Relaxed structures from a DFT study of Pt on Ga's site in GaN (P63mc)

They can include metastable forms and reference structures, such as a clean host or a free molecule. Learned potentials proposed many of the starting structures, and made any amorphous part.

A periodic cell (Ga149N150Pt, charge +1, net moment 2 μB), relaxed in HSE06:
300
Lattice="15.9242 0 0 -7.9621 13.7908 0 0 0 15.534" pbc="T T T"
Ga 6.385 1.842 0
Ga 9.538 1.842 0
Ga 3.256 1.866 0.019
Ga 12.667 1.866 0.019
Ga -1.627 4.627 0.002
Ga 1.625 4.627 0.002
Ga 4.79 4.608 -0.001
Ga 11.132 4.609 -0.001
Ga -4.772 10.101 0
Ga 4.771 10.102 0
Ga 7.961 10.105 0
Ga -6.352 12.82 0.018
Ga 6.351 12.82 0.019
Ga -3.176 12.867 0.001
Ga 3.175 12.867 0.001
N -0.001 1.806 1.933
N -1.599 4.595 1.948
N 1.597 4.595 1.948
N -0.001 7.351 1.949
N 3.196 1.84 1.959
N 6.373 1.84 1.952
N 9.55 1.84 1.952
N 12.726 1.84 1.959
N 4.778 4.597 1.951
N 7.961 4.598 1.951
N 11.145 4.597 1.951
N -3.186 7.352 1.951
N 3.185 7.352 1.951
N 6.37 7.354 1.951
N 9.553 7.354 1.951
N -4.776 10.107 1.952
N -1.593 10.111 1.951
N 1.592 10.111 1.951
N 4.775 10.107 1.952
N 7.961 10.111 1.952
N -6.365 12.855 1.959
N -3.184 12.87 1.953
N -0.001 12.871 1.951
N 3.183 12.87 1.953
N 6.364 12.855 1.959
Ga 1.637 0.887 2.593
Ga 4.793 0.914 2.597
Ga 7.961 0.917 2.592
Ga 11.13 0.914 2.597
Ga 14.286 0.887 2.593
Ga -0.001 3.708 2.575
Ga 3.192 3.681 2.597
Ga 6.372 3.679 2.59
Ga 9.551 3.679 2.59
Ga 12.731 3.681 2.597
Ga -1.595 6.442 2.59
Ga 1.594 6.442 2.589
Ga 4.779 6.437 2.589
Ga 7.961 6.436 2.589
Ga 11.144 6.437 2.589
Ga -3.183 9.19 2.59
Ga -0.001 9.193 2.587
Ga 3.181 9.19 2.59
Ga 6.368 9.19 2.59
Ga 9.555 9.19 2.59
Ga -4.765 11.938 2.596
Ga -1.589 11.948 2.589
Ga 1.588 11.948 2.589
Ga 4.763 11.938 2.596
Ga 7.962 11.94 2.6
N 1.59 0.918 4.533
N 4.777 0.917 4.545
N 7.961 0.917 4.542
N 11.145 0.917 4.545
N 14.333 0.918 4.533
N -0.001 3.664 4.521
N 3.185 3.675 4.544
N 6.369 3.676 4.541
N 9.554 3.676 4.541
N 12.738 3.676 4.544
N -1.592 6.431 4.54
N 1.591 6.431 4.539
N 4.777 6.435 4.54
N 7.961 6.435 4.54
N 11.146 6.435 4.54
N -3.185 9.191 4.541
N -0.001 9.191 4.539
N 3.183 9.191 4.541
N 6.369 9.193 4.542
N 9.554 9.193 4.542
N -4.777 11.95 4.545
N -1.593 11.95 4.541
N 1.591 11.95 4.541
N 4.775 11.95 4.545
N 7.961 11.951 4.547
Ga -0.001 1.834 5.181
Ga 3.189 1.838 5.18
Ga 6.372 1.839 5.18
Ga 9.551 1.839 5.18
Ga 12.734 1.838 5.18
Ga -1.594 4.594 5.175
Ga 1.593 4.594 5.175
Ga 4.78 4.598 5.178
Ga 7.961 4.597 5.177
Ga 11.143 4.598 5.179
Ga -3.186 7.353 5.177
Ga -0.001 7.354 5.176
Ga 3.185 7.353 5.177
Ga 6.37 7.354 5.178
Ga 9.553 7.354 5.178
Ga -4.777 10.108 5.18
Ga -1.592 10.111 5.177
Ga 1.591 10.111 5.177
Ga 4.776 10.108 5.18
Ga 7.961 10.108 5.181
Ga -6.369 12.864 5.183
Ga -3.182 12.868 5.181
Ga -0.001 12.869 5.178
Ga 3.181 12.868 5.181
Ga 6.368 12.864 5.182
N -0.001 1.837 7.131
N 3.182 1.836 7.131
N 6.369 1.839 7.131
N 9.554 1.839 7.131
N 12.741 1.836 7.131
N -1.59 4.593 7.127
N 1.588 4.593 7.127
N 4.777 4.596 7.129
N 7.961 4.597 7.129
N 11.146 4.596 7.129
N -3.185 7.353 7.128
N -0.001 7.354 7.127
N 3.184 7.353 7.128
N 6.369 7.355 7.129
N 9.554 7.355 7.13
N -4.778 10.112 7.131
N -1.593 10.112 7.129
N 1.591 10.112 7.129
N 4.777 10.112 7.131
N 7.961 10.113 7.132
N -6.37 12.873 7.134
N -3.185 12.87 7.132
N -0.001 12.87 7.13
N 3.184 12.87 7.132
N 6.369 12.873 7.133
Ga 1.592 0.918 7.771
Ga 4.779 0.917 7.765
Ga 7.961 0.918 7.765
Ga 11.144 0.917 7.765
Ga 14.331 0.918 7.771
Ga -0.001 3.675 7.77
Ga 3.186 3.678 7.761
Ga 6.37 3.678 7.765
Ga 9.553 3.678 7.765
Ga 12.737 3.678 7.762
Ga -1.593 6.436 7.761
Ga 1.591 6.436 7.761
Ga 4.777 6.436 7.764
Ga 7.961 6.436 7.765
Ga 11.146 6.436 7.764
Ga -3.184 9.193 7.764
Ga -0.001 9.193 7.764
Ga 3.183 9.193 7.764
Ga 6.369 9.192 7.766
Ga 9.554 9.192 7.766
Ga -4.776 11.95 7.766
Ga -1.592 11.95 7.766
Ga 1.59 11.95 7.766
Ga 4.774 11.95 7.766
Ga 7.961 11.95 7.767
N 1.591 0.921 9.732
N 4.778 0.919 9.718
N 7.961 0.919 9.718
N 11.145 0.919 9.718
N 14.332 0.921 9.732
N -0.001 3.674 9.729
N 3.187 3.678 9.715
N 6.37 3.678 9.718
N 9.553 3.678 9.718
N 12.736 3.678 9.715
N -1.593 6.437 9.714
N 1.592 6.437 9.714
N 4.777 6.437 9.717
N 7.961 6.437 9.718
N 11.146 6.437 9.717
N -3.185 9.194 9.717
N -0.001 9.193 9.717
N 3.184 9.194 9.717
N 6.369 9.195 9.719
N 9.553 9.195 9.719
N -4.778 11.952 9.72
N -1.593 11.952 9.719
N 1.592 11.952 9.719
N 4.776 11.952 9.72
N 7.961 11.953 9.722
Ga 3.193 1.843 10.347
Ga 12.73 1.843 10.347
Ga -1.6 4.602 10.345
Ga 1.599 4.602 10.345
Ga -3.187 7.357 10.35
Ga 3.186 7.356 10.35
Ga -0.001 1.838 10.36
Ga 6.372 1.84 10.351
Ga 9.551 1.84 10.351
Ga 4.781 4.6 10.351
Ga 7.961 4.599 10.352
Ga 11.142 4.6 10.351
Ga -0.001 7.356 10.35
Ga 6.37 7.356 10.352
Ga 9.553 7.356 10.352
Ga -4.777 10.111 10.352
Ga -1.593 10.113 10.352
Ga 1.591 10.113 10.352
Ga 4.776 10.111 10.352
Ga 7.961 10.111 10.354
Ga -6.368 12.866 10.352
Ga -3.183 12.871 10.353
Ga -0.001 12.871 10.353
Ga 3.182 12.871 10.353
Ga 6.367 12.866 10.352
N 3.196 1.845 12.306
N 6.372 1.842 12.305
N 9.551 1.842 12.305
N 12.727 1.845 12.306
N -1.603 4.603 12.3
N 1.602 4.603 12.3
N 4.78 4.6 12.306
N 7.961 4.6 12.306
N 11.143 4.6 12.306
N -3.188 7.357 12.304
N -0.001 7.355 12.305
N 3.187 7.357 12.304
N 6.37 7.358 12.306
N 9.553 7.358 12.306
N -4.778 10.113 12.306
N -1.593 10.113 12.306
N 1.592 10.113 12.306
N 4.777 10.113 12.306
N 7.961 10.117 12.309
N -6.368 12.869 12.313
N -3.184 12.872 12.308
N -0.001 12.872 12.307
N 3.183 12.872 12.308
N 6.366 12.869 12.313
N -0.001 1.838 12.356
Ga 1.623 0.912 12.912
Ga 4.79 0.918 12.94
Ga 7.961 0.919 12.939
Ga 11.133 0.918 12.94
Ga 14.3 0.912 12.912
Ga -0.001 3.712 12.906
Ga 3.193 3.685 12.939
Ga 6.372 3.68 12.941
Ga 9.55 3.68 12.941
Ga 12.73 3.685 12.939
Ga -1.597 6.445 12.938
Ga 1.596 6.445 12.938
Ga 4.779 6.44 12.94
Ga 7.961 6.438 12.941
Ga 11.144 6.44 12.94
Ga -3.185 9.194 12.939
Ga -0.001 9.195 12.941
Ga 3.183 9.194 12.939
Ga 6.369 9.194 12.941
Ga 9.554 9.194 12.941
Ga -4.769 11.945 12.942
Ga 4.768 11.945 12.942
Ga 7.961 11.95 12.944
Ga -1.59 11.95 12.942
Ga 1.589 11.95 12.942
N 1.717 0.872 14.902
N 4.801 0.916 14.895
N 7.961 0.916 14.893
N 11.122 0.916 14.895
N 14.206 0.872 14.903
N 3.193 3.684 14.895
N 6.372 3.679 14.896
N 9.551 3.679 14.896
N 12.729 3.684 14.895
N -0.001 3.797 14.863
N 4.779 6.441 14.894
N 7.961 6.438 14.895
N 11.144 6.441 14.894
N -1.6 6.451 14.892
N 1.599 6.451 14.892
N -3.183 9.194 14.893
N -0.001 9.194 14.894
N 3.182 9.195 14.893
N 6.369 9.196 14.896
N 9.554 9.196 14.896
N -4.764 11.939 14.896
N -1.59 11.95 14.896
N 1.589 11.95 14.895
N 4.763 11.939 14.896
N 7.961 11.957 14.901
Pt 0 1.784 15.476
Ga 7.961 4.602 15.532
Ga -3.192 7.363 15.532
Ga -0.001 7.36 15.53
Ga 3.191 7.363 15.532
Ga 6.372 7.357 15.532
Ga 9.551 7.357 15.532
Ga -1.591 10.112 15.532
Ga 1.59 10.112 15.532
Ga -0.001 12.869 15.532

A periodic cell (Ga149N150Pt, net moment 3 μB), relaxed in HSE06:
300
Lattice="15.9242 0 0 -7.9621 13.7908 0 0 0 15.534" pbc="T T T"
Pt -0.001 1.839 0.01
Ga 3.212 1.843 0.004
Ga 6.377 1.84 -0.001
Ga 9.546 1.84 -0.001
Ga 12.711 1.843 0.004
Ga -1.611 4.619 0.004
Ga 1.61 4.619 0.004
Ga 7.962 4.598 -0.001
Ga -3.191 7.362 -0.001
Ga 3.189 7.362 -0.001
Ga 6.371 7.354 -0.001
Ga 9.552 7.354 -0.001
Ga -4.775 10.105 -0.001
Ga 4.774 10.105 -0.001
Ga -6.36 12.845 0.004
Ga 6.359 12.845 0.004
N 3.188 1.838 1.955
N 6.371 1.84 1.953
N 9.552 1.84 1.953
N 12.735 1.838 1.955
N -1.594 4.601 1.955
N 1.593 4.601 1.955
N 4.776 4.596 1.952
N 7.962 4.597 1.952
N 11.147 4.596 1.952
N -3.187 7.356 1.953
N -0.001 7.356 1.952
N 3.186 7.356 1.953
N 6.37 7.355 1.952
N 9.553 7.355 1.952
N -4.778 10.111 1.953
N -1.593 10.113 1.952
N 1.592 10.113 1.952
N 4.777 10.111 1.953
N 7.962 10.114 1.952
N -6.368 12.868 1.955
N -3.185 12.871 1.952
N -0.001 12.872 1.952
N 3.184 12.871 1.952
N 6.366 12.868 1.955
N 0 1.839 2.107
Ga 1.612 0.908 2.614
Ga 4.782 0.918 2.59
Ga 7.962 0.919 2.589
Ga 11.141 0.918 2.59
Ga 14.311 0.908 2.614
Ga -0.001 3.701 2.614
Ga 3.183 3.677 2.591
Ga 6.369 3.678 2.588
Ga 9.554 3.678 2.588
Ga 12.74 3.677 2.591
Ga -1.595 6.44 2.59
Ga 1.593 6.44 2.59
Ga 4.777 6.436 2.588
Ga 7.962 6.436 2.588
Ga 11.146 6.436 2.588
Ga -3.185 9.194 2.589
Ga -0.001 9.195 2.587
Ga 3.184 9.194 2.589
Ga 6.369 9.193 2.588
Ga 9.554 9.193 2.588
Ga -4.774 11.948 2.59
Ga 4.773 11.948 2.59
Ga -1.592 11.951 2.587
Ga 1.591 11.951 2.587
Ga 7.962 11.953 2.591
N 4.779 0.919 4.542
N 7.962 0.919 4.541
N 11.144 0.919 4.542
N 3.184 3.677 4.544
N 6.37 3.678 4.541
N 9.553 3.678 4.541
N 12.739 3.677 4.544
N -1.594 6.438 4.542
N 1.593 6.438 4.542
N 4.777 6.436 4.541
N 7.962 6.436 4.541
N 11.146 6.436 4.541
N -3.185 9.194 4.541
N -0.001 9.194 4.54
N 3.184 9.194 4.541
N 6.369 9.193 4.541
N 9.554 9.193 4.541
N -4.776 11.95 4.542
N 4.775 11.95 4.542
N -1.592 11.951 4.54
N 1.591 11.951 4.54
N 7.962 11.952 4.545
N 1.602 0.913 4.564
N 14.321 0.913 4.564
N -0.001 3.689 4.564
Ga -0.001 1.839 5.174
Ga 3.19 1.839 5.185
Ga 6.371 1.839 5.177
Ga 9.552 1.839 5.177
Ga 12.733 1.839 5.185
Ga -1.597 4.602 5.185
Ga 1.596 4.602 5.185
Ga 4.778 4.598 5.176
Ga 7.962 4.597 5.177
Ga 11.145 4.598 5.176
Ga -3.187 7.356 5.177
Ga -0.001 7.356 5.177
Ga 3.185 7.356 5.177
Ga 6.369 7.355 5.177
Ga 9.554 7.355 5.177
Ga -4.777 10.111 5.177
Ga -1.593 10.113 5.177
Ga 1.591 10.113 5.177
Ga 4.776 10.111 5.177
Ga 7.962 10.111 5.176
Ga -6.368 12.866 5.185
Ga -3.184 12.87 5.177
Ga -0.001 12.871 5.177
Ga 3.183 12.87 5.177
Ga 6.367 12.866 5.185
N -0.001 1.839 7.131
N 3.188 1.84 7.136
N 6.37 1.839 7.13
N 9.553 1.839 7.13
N 12.735 1.84 7.136
N -1.595 4.599 7.136
N 1.594 4.599 7.136
N 4.779 4.598 7.129
N 7.962 4.597 7.13
N 11.144 4.598 7.129
N -3.186 7.356 7.13
N -0.001 7.356 7.129
N 3.185 7.356 7.13
N 6.369 7.355 7.13
N 9.554 7.355 7.13
N -4.778 10.112 7.13
N -1.593 10.113 7.13
N 1.592 10.113 7.13
N 4.777 10.112 7.13
N 7.962 10.111 7.129
N -6.369 12.868 7.136
N -3.184 12.871 7.129
N -0.001 12.871 7.13
N 3.183 12.871 7.129
N 6.368 12.868 7.136
Ga 1.592 0.919 7.764
Ga 4.78 0.918 7.766
Ga 7.962 0.919 7.765
Ga 11.143 0.918 7.766
Ga 14.331 0.919 7.764
Ga -0.001 3.678 7.764
Ga 3.188 3.679 7.765
Ga 6.37 3.678 7.765
Ga 9.553 3.678 7.765
Ga 12.735 3.679 7.765
Ga -1.593 6.439 7.766
Ga 1.592 6.439 7.766
Ga 4.777 6.436 7.765
Ga 7.962 6.436 7.765
Ga 11.146 6.436 7.765
Ga -3.185 9.194 7.765
Ga -0.001 9.194 7.766
Ga 3.184 9.194 7.765
Ga 6.369 9.193 7.765
Ga 9.554 9.193 7.765
Ga -4.775 11.95 7.766
Ga 4.774 11.95 7.766
Ga 7.962 11.948 7.765
Ga -1.592 11.952 7.766
Ga 1.591 11.951 7.766
N 1.593 0.918 9.718
N 4.78 0.917 9.717
N 7.962 0.919 9.718
N 11.143 0.917 9.717
N 14.33 0.918 9.718
N -0.001 3.679 9.718
N 3.188 3.679 9.715
N 6.37 3.678 9.718
N 9.553 3.678 9.718
N 12.735 3.679 9.715
N -1.593 6.44 9.717
N 1.592 6.44 9.717
N 4.777 6.436 9.718
N 7.962 6.436 9.718
N 11.146 6.436 9.718
N -3.185 9.194 9.718
N -0.001 9.194 9.719
N 3.184 9.194 9.718
N 6.369 9.193 9.718
N 9.554 9.193 9.718
N -4.774 11.95 9.717
N 4.773 11.95 9.717
N 7.962 11.948 9.715
N -1.592 11.952 9.719
N 1.591 11.952 9.719
Ga -0.001 1.839 10.348
Ga 3.189 1.841 10.345
Ga 12.734 1.841 10.345
Ga -1.597 4.6 10.345
Ga 1.596 4.6 10.345
Ga -6.369 12.866 10.345
Ga 6.368 12.866 10.345
Ga 6.37 1.839 10.354
Ga 9.553 1.839 10.354
Ga 4.779 4.598 10.355
Ga 7.962 4.597 10.354
Ga 11.145 4.598 10.355
Ga -3.186 7.356 10.354
Ga -0.001 7.356 10.355
Ga 3.185 7.356 10.354
Ga 6.369 7.355 10.354
Ga 9.554 7.355 10.354
Ga -4.777 10.112 10.354
Ga -1.593 10.113 10.354
Ga 1.592 10.113 10.354
Ga 4.776 10.112 10.354
Ga 7.962 10.111 10.355
Ga -3.185 12.871 10.355
Ga -0.001 12.871 10.354
Ga 3.183 12.871 10.355
N -0.001 1.839 12.308
N 3.194 1.844 12.294
N 6.371 1.84 12.306
N 9.552 1.84 12.306
N 12.729 1.843 12.294
N -1.602 4.602 12.294
N 1.601 4.602 12.294
N 4.779 4.598 12.308
N 7.962 4.597 12.307
N 11.144 4.598 12.308
N -3.187 7.356 12.306
N -0.001 7.355 12.308
N 3.186 7.356 12.306
N 6.37 7.355 12.307
N 9.553 7.355 12.307
N -4.778 10.111 12.306
N -1.593 10.113 12.307
N 1.592 10.113 12.307
N 4.777 10.111 12.306
N 7.962 10.11 12.308
N -6.37 12.861 12.294
N -3.186 12.871 12.308
N -0.001 12.871 12.307
N 3.184 12.871 12.308
N 6.369 12.861 12.294
Ga 1.605 0.911 12.912
Ga 4.78 0.92 12.942
Ga 7.962 0.919 12.942
Ga 11.143 0.92 12.942
Ga 14.317 0.911 12.911
Ga -0.001 3.693 12.911
Ga 3.185 3.678 12.939
Ga 6.37 3.678 12.943
Ga 9.553 3.678 12.943
Ga 12.738 3.678 12.939
Ga -1.595 6.438 12.942
Ga 1.594 6.438 12.942
Ga 4.777 6.436 12.943
Ga 7.962 6.436 12.943
Ga 11.146 6.436 12.943
Ga -3.185 9.194 12.942
Ga -0.001 9.194 12.944
Ga 3.184 9.194 12.942
Ga 6.369 9.193 12.943
Ga 9.554 9.193 12.943
Ga -4.777 11.949 12.942
Ga 4.776 11.949 12.942
Ga -1.593 11.952 12.944
Ga 1.592 11.952 12.944
Ga 7.962 11.95 12.939
N 1.71 0.851 14.845
N 14.213 0.851 14.845
N 0 3.814 14.845
N 4.797 0.918 14.895
N 7.962 0.918 14.895
N 11.126 0.918 14.896
N 3.187 3.679 14.896
N 6.371 3.678 14.897
N 9.552 3.678 14.897
N 12.736 3.679 14.895
N 4.778 6.437 14.897
N 7.962 6.436 14.896
N 11.145 6.437 14.897
N -1.602 6.454 14.895
N 1.601 6.454 14.895
N -3.184 9.194 14.895
N -0.001 9.196 14.896
N 3.183 9.194 14.895
N 6.369 9.191 14.897
N 9.554 9.191 14.897
N -4.767 11.935 14.895
N 4.766 11.935 14.895
N 7.962 11.948 14.896
N -1.591 11.951 14.896
N 1.59 11.951 14.896
Ga 4.78 4.599 15.532
Ga 11.143 4.599 15.532
Ga -0.001 7.358 15.531
Ga -1.593 10.113 15.532
Ga 1.591 10.113 15.532
Ga 7.962 10.109 15.532
Ga -3.183 12.87 15.531
Ga -0.001 12.871 15.532
Ga 3.182 12.87 15.531

A periodic cell (Ga149N150Pt, charge -1, net moment 2 μB), relaxed in HSE06:
300
Lattice="15.9242 0 0 -7.9621 13.7908 0 0 0 15.534" pbc="T T T"
Ga 6.369 1.839 -0.001
Ga 9.554 1.839 -0.001
Ga 7.961 4.597 0
Ga -3.186 7.354 -0.001
Ga 3.184 7.355 -0.001
Ga 6.369 7.355 0
Ga 9.554 7.355 0
Ga -4.778 10.113 -0.001
Ga -1.594 10.112 -0.001
Ga 1.592 10.112 -0.001
Ga 4.777 10.113 -0.001
Ga -0.001 12.872 -0.001
Pt 0 1.837 0.272
N 3.189 1.834 1.955
N 6.373 1.84 1.954
N 9.55 1.84 1.954
N 12.733 1.834 1.955
N -1.592 4.604 1.955
N 1.59 4.604 1.955
N 4.774 4.595 1.954
N 7.961 4.597 1.954
N 11.148 4.595 1.954
N -3.189 7.357 1.954
N -0.001 7.357 1.953
N 3.187 7.357 1.954
N 6.37 7.354 1.954
N 9.553 7.354 1.954
N -4.777 10.109 1.954
N -1.593 10.113 1.953
N 1.592 10.113 1.953
N 4.776 10.109 1.954
N 7.961 10.116 1.954
N -6.364 12.869 1.955
N -3.184 12.87 1.953
N -0.001 12.871 1.953
N 3.182 12.87 1.953
N 6.362 12.869 1.955
N -0.001 1.839 2.36
Ga 1.622 0.902 2.642
Ga 4.779 0.92 2.585
Ga 7.961 0.919 2.588
Ga 11.143 0.92 2.585
Ga 14.301 0.902 2.642
Ga -0.001 3.713 2.642
Ga 3.175 3.672 2.586
Ga 6.367 3.677 2.587
Ga 9.555 3.677 2.587
Ga 12.748 3.672 2.586
Ga -1.596 6.437 2.585
Ga 1.594 6.437 2.585
Ga 4.776 6.434 2.587
Ga 7.961 6.435 2.588
Ga 11.147 6.434 2.587
Ga -3.186 9.193 2.588
Ga -0.001 9.193 2.586
Ga 3.184 9.193 2.588
Ga 6.37 9.195 2.587
Ga 9.553 9.195 2.587
Ga -4.778 11.949 2.585
Ga 4.776 11.949 2.585
Ga -1.594 11.952 2.586
Ga 1.592 11.952 2.586
Ga 7.961 11.962 2.586
N 4.785 0.919 4.542
N 7.961 0.918 4.542
N 11.138 0.919 4.542
N 3.184 3.677 4.546
N 6.37 3.678 4.542
N 9.552 3.678 4.542
N 12.738 3.678 4.546
N -1.597 6.443 4.543
N 1.595 6.443 4.543
N 4.778 6.436 4.542
N 7.961 6.435 4.543
N 11.145 6.436 4.542
N -3.185 9.194 4.542
N -0.001 9.195 4.541
N 3.183 9.194 4.542
N 6.369 9.192 4.542
N 9.554 9.192 4.542
N -4.773 11.945 4.542
N 4.772 11.945 4.542
N -1.592 11.951 4.541
N 1.59 11.951 4.541
N 7.961 11.951 4.545
N 1.626 0.899 4.6
N 14.297 0.899 4.6
N -0.001 3.717 4.601
Ga -0.001 1.839 5.138
Ga 3.197 1.84 5.194
Ga 6.372 1.838 5.177
Ga 9.551 1.838 5.177
Ga 12.725 1.84 5.194
Ga -1.601 4.608 5.194
Ga 1.599 4.608 5.194
Ga 4.777 4.597 5.175
Ga 7.961 4.597 5.177
Ga 11.146 4.597 5.175
Ga -3.187 7.357 5.177
Ga -0.001 7.355 5.175
Ga 3.185 7.357 5.177
Ga 6.369 7.355 5.177
Ga 9.554 7.355 5.177
Ga -4.777 10.111 5.177
Ga -1.593 10.113 5.177
Ga 1.591 10.113 5.177
Ga 4.775 10.111 5.177
Ga 7.961 10.113 5.175
Ga -6.365 12.859 5.194
Ga -3.185 12.871 5.175
Ga -0.001 12.871 5.177
Ga 3.183 12.871 5.175
Ga 6.363 12.859 5.194
N -0.001 1.838 7.116
N 3.195 1.843 7.143
N 6.372 1.839 7.131
N 9.551 1.839 7.131
N 12.728 1.843 7.143
N -1.602 4.604 7.143
N 1.6 4.604 7.143
N 4.781 4.599 7.128
N 7.961 4.597 7.131
N 11.141 4.599 7.129
N -3.188 7.357 7.131
N -0.001 7.357 7.129
N 3.186 7.357 7.131
N 6.369 7.354 7.131
N 9.553 7.354 7.131
N -4.777 10.11 7.131
N -1.593 10.113 7.131
N 1.592 10.113 7.131
N 4.776 10.11 7.131
N 7.961 10.107 7.128
N -6.369 12.86 7.143
N -3.184 12.87 7.129
N -0.001 12.871 7.131
N 3.182 12.87 7.129
N 6.367 12.86 7.143
Ga 1.59 0.92 7.752
Ga 4.781 0.917 7.769
Ga 7.961 0.919 7.768
Ga 11.142 0.917 7.769
Ga 14.333 0.92 7.752
Ga -0.001 3.675 7.752
Ga 3.19 3.681 7.769
Ga 6.37 3.677 7.767
Ga 9.553 3.677 7.767
Ga 12.733 3.681 7.769
Ga -1.594 6.44 7.769
Ga 1.592 6.44 7.769
Ga 4.777 6.436 7.767
Ga 7.961 6.435 7.767
Ga 11.146 6.436 7.767
Ga -3.186 9.193 7.768
Ga -0.001 9.194 7.768
Ga 3.184 9.193 7.768
Ga 6.369 9.193 7.767
Ga 9.554 9.193 7.767
Ga -4.774 11.949 7.769
Ga 4.773 11.949 7.769
Ga 7.961 11.945 7.769
Ga -1.593 11.952 7.768
Ga 1.592 11.952 7.768
N 1.595 0.917 9.703
N 4.783 0.916 9.718
N 7.961 0.919 9.721
N 11.14 0.916 9.718
N 14.327 0.917 9.704
N -0.001 3.682 9.704
N 3.19 3.681 9.714
N 6.37 3.677 9.72
N 9.553 3.677 9.72
N 12.732 3.681 9.714
N -1.593 6.442 9.718
N 1.592 6.442 9.718
N 4.777 6.436 9.72
N 7.961 6.435 9.721
N 11.146 6.436 9.72
N -3.185 9.194 9.721
N -0.001 9.195 9.721
N 3.184 9.194 9.721
N 6.368 9.193 9.72
N 9.554 9.193 9.72
N -4.772 11.948 9.718
N 4.77 11.948 9.718
N 7.961 11.945 9.714
N -1.592 11.951 9.721
N 1.591 11.951 9.721
Ga -0.001 1.838 10.333
Ga 3.186 1.84 10.343
Ga 12.737 1.839 10.343
Ga -1.595 4.598 10.343
Ga 1.594 4.598 10.343
Ga -6.37 12.869 10.343
Ga 6.369 12.869 10.343
Ga 6.369 1.838 10.359
Ga 9.554 1.838 10.359
Ga 4.777 4.597 10.359
Ga 7.961 4.596 10.358
Ga 11.146 4.597 10.359
Ga -3.185 7.355 10.359
Ga -0.001 7.355 10.36
Ga 3.184 7.355 10.359
Ga 6.368 7.355 10.358
Ga 9.554 7.355 10.358
Ga -4.778 10.113 10.359
Ga -1.593 10.113 10.358
Ga 1.592 10.113 10.358
Ga 4.776 10.113 10.359
Ga 7.961 10.113 10.359
Ga -3.186 12.871 10.359
Ga -0.001 12.871 10.358
Ga 3.184 12.871 10.36
N -0.001 1.838 12.27
N 3.193 1.845 12.284
N 6.37 1.839 12.31
N 9.553 1.839 12.31
N 12.73 1.845 12.284
N -1.603 4.601 12.284
N 1.601 4.601 12.284
N 4.779 4.598 12.309
N 7.961 4.597 12.31
N 11.143 4.598 12.31
N -3.186 7.355 12.31
N -0.001 7.354 12.311
N 3.185 7.355 12.31
N 6.369 7.355 12.31
N 9.554 7.355 12.31
N -4.778 10.112 12.31
N -1.593 10.113 12.31
N 1.591 10.113 12.31
N 4.776 10.112 12.31
N 7.961 10.109 12.309
N -6.372 12.86 12.284
N -3.186 12.871 12.31
N -0.001 12.871 12.31
N 3.185 12.871 12.31
N 6.37 12.86 12.284
Ga 1.587 0.922 12.916
Ga 4.769 0.923 12.947
Ga 7.961 0.92 12.947
Ga 11.154 0.923 12.947
Ga 14.336 0.922 12.917
Ga -0.001 3.671 12.917
Ga 3.179 3.674 12.939
Ga 6.368 3.677 12.947
Ga 9.555 3.677 12.947
Ga 12.744 3.674 12.939
Ga -1.593 6.427 12.947
Ga 1.591 6.427 12.947
Ga 4.776 6.435 12.947
Ga 7.961 6.435 12.946
Ga 11.147 6.435 12.947
Ga -3.186 9.193 12.947
Ga -0.001 9.191 12.948
Ga 3.185 9.193 12.947
Ga 6.369 9.194 12.947
Ga 9.553 9.194 12.947
Ga -4.785 11.956 12.947
Ga -1.595 11.953 12.947
Ga 1.594 11.953 12.947
Ga 4.784 11.956 12.947
Ga 7.961 11.957 12.939
N 1.678 0.869 14.81
N 14.244 0.869 14.81
N -0.001 3.777 14.811
N 4.788 0.922 14.899
N 7.961 0.919 14.899
N 11.135 0.922 14.899
N 3.187 3.679 14.893
N 6.37 3.679 14.9
N 9.552 3.679 14.9
N 12.736 3.679 14.894
N -1.601 6.444 14.899
N 1.6 6.444 14.899
N 4.779 6.435 14.9
N 7.961 6.435 14.899
N 11.144 6.435 14.9
N -3.186 9.193 14.899
N -0.001 9.194 14.9
N 3.184 9.193 14.899
N 6.37 9.191 14.9
N 9.553 9.191 14.9
N -4.775 11.94 14.899
N 4.773 11.94 14.899
N 7.961 11.949 14.893
N -1.593 11.951 14.9
N 1.591 11.951 14.9
Ga 3.165 1.833 15.524
Ga 12.758 1.833 15.525
Ga -1.579 4.582 15.525
Ga 1.577 4.582 15.525
Ga 4.771 4.593 15.532
Ga 11.152 4.593 15.532
Ga -0.001 7.348 15.529
Ga 7.961 10.12 15.532
Ga -6.375 12.89 15.524
Ga -3.191 12.874 15.529
Ga 3.19 12.874 15.529
Ga 6.374 12.89 15.524
